Relaxed point defects in Tl4Nb4O13 (Pmma)

Each is one defect in a periodic cell, named by the atoms that it adds and removes. Nearby atoms may have rearranged, and its site needn't be the most stable one. Unless it was free, the lattice is the bulk crystal's, which may come from another functional.

One O vacancy (Nb16O51Tl16), relaxed in r2SCAN+rVV10:
83
Lattice="7.4658 -7.4631 0 -14.9317 0 0 0 0 -10.6467" pbc="T T T"
Tl -14.884 0 -10.545
Tl -11.247 0 -10.545
O -5.599 -3.735 -9.961
O 1.866 -3.728 -9.961
O -5.599 0 -9.587
O -0.445 -5.226 -9.296
O 4.178 -5.226 -9.296
O -7.911 -2.237 -9.296
O -3.288 -2.237 -9.296
O -7.945 -5.052 -9.24
O -3.254 -5.052 -9.24
O -10.72 -2.411 -9.24
O -0.479 -2.411 -9.24
O -9.359 0 -8.588
O -1.84 0 -8.588
Tl -5.599 -5.651 -8.023
Nb -1.844 -5.577 -8.025
Nb 5.576 -5.577 -8.025
Nb -9.309 -1.886 -8.025
Nb -1.889 -1.886 -8.025
Tl -13.065 -1.812 -8.023
Tl 1.866 -5.474 -7.931
Tl -5.599 -1.989 -7.931
O -9.332 -3.732 -7.282
O -1.866 -3.732 -7.282
O -7.952 -6.082 -6.593
O -3.246 -6.082 -6.593
O -0.51 -6.082 -6.578
O 4.243 -6.082 -6.578
O -10.712 -1.381 -6.593
O -7.976 -1.381 -6.578
O -3.223 -1.381 -6.578
O -0.487 -1.381 -6.593
O -5.599 0 -5.869
O -13.065 0 -5.843
Tl -7.412 -3.749 -5.373
Tl -3.787 -3.749 -5.373
Tl 0.054 -3.715 -5.373
Tl 3.679 -3.715 -5.373
Nb -11.156 0 -5.352
Nb -0.043 0 -5.352
Nb -7.5 0 -5.344
Nb -3.699 0 -5.344
O -9.332 0 -4.525
O -1.867 0 -4.525
O -7.009 -6.059 -3.908
O -4.19 -6.059 -3.908
O 0.461 -6.074 -3.906
O 3.272 -6.074 -3.906
O -11.656 -1.404 -3.908
O -7.005 -1.389 -3.906
O -4.194 -1.389 -3.906
O 0.457 -1.404 -3.908
O -5.599 -3.718 -3.192
O 1.866 -3.746 -3.192
Nb -5.599 -5.649 -2.68
Nb 1.866 -5.595 -2.695
Tl -9.369 -5.526 -2.673
Tl -1.829 -5.526 -2.673
Tl -9.295 -1.937 -2.673
Nb -5.599 -1.868 -2.695
Tl -1.903 -1.937 -2.673
Nb -13.065 -1.814 -2.68
O -13.065 0 -1.948
O -5.599 0 -1.862
O -7.018 -5.106 -1.282
O -4.181 -5.106 -1.282
O -11.647 -2.357 -1.282
O 0.448 -2.357 -1.282
O -9.095 0 -1.312
O -2.103 0 -1.312
O 0.447 -5.21 -1.244
O 3.286 -5.21 -1.244
O -7.019 -2.254 -1.244
O -4.179 -2.254 -1.244
O -9.332 -3.732 -0.567
O -1.866 -3.732 -0.567
Tl -7.344 0 -0.158
Tl -3.855 0 -0.158
Nb -7.442 -3.732 -0.02
Nb -3.756 -3.732 -0.02
Nb 0.023 -3.731 -0.02
Nb 3.709 -3.731 -0.02
